Relaxed structures from a DFT study of the reaction Fe* + Al(CH3)3(g) → [1 Al in Fe's place]* + Fe(CH3)3(g) at a top Fe atom (originally bonded to 5 O) on bare α-Fe2O3(01-12)

They can include metastable forms and reference structures, such as a clean host or a free molecule. Learned potentials proposed many of the starting structures, and made any amorphous part.

A molecule (3 C, 1 Fe and 9 H atoms, net moment 3 μB), relaxed in r2SCAN+rVV10:
13
pbc="F F F"
Fe 0.136 -0.144 0.042
C 1.722 -1.344 0.15
H 2.033 -1.53 1.183
H 1.501 -2.311 -0.316
H 2.577 -0.916 -0.385
C -1.791 -0.379 0.097
H -2.361 0.16 -0.656
H -1.856 -1.463 -0.065
H -2.133 -0.117 1.1
C 0.014 1.767 -0.238
H 0.045 1.895 -1.324
H -0.84 2.284 0.19
H 0.952 2.097 0.223

A molecule (3 C, 1 Fe and 9 H atoms, net moment 5 μB), relaxed in r2SCAN+rVV10:
13
pbc="F F F"
Fe -0.214 0.189 -0.107
C -0.096 -1.012 -1.718
H -1.029 -1.552 -1.898
H 0.185 -0.458 -2.617
H 0.69 -1.747 -1.514
C -1.235 -0.459 1.502
H -0.579 -1.152 2.041
H -1.49 0.36 2.178
H -2.143 -1 1.222
C 1.256 1.534 0.18
H 0.982 2.287 0.923
H 2.126 0.984 0.558
H 1.546 2.026 -0.751

A molecule (3 C, 1 Fe and 9 H atoms, net moment 1 μB), relaxed in r2SCAN+rVV10:
13
pbc="F F F"
Fe -0.554 0.215 -0.285
C -0.453 0.874 1.487
H 0.455 0.535 1.992
H -0.468 1.971 1.449
H -1.335 0.521 2.037
C -0.549 -1.678 -0.247
H 0.357 -2.068 0.223
H -1.431 -2.014 0.313
H -0.617 -2.045 -1.279
C 0.942 0.827 -1.271
H 0.856 0.447 -2.297
H 0.916 1.924 -1.291
H 1.882 0.489 -0.83
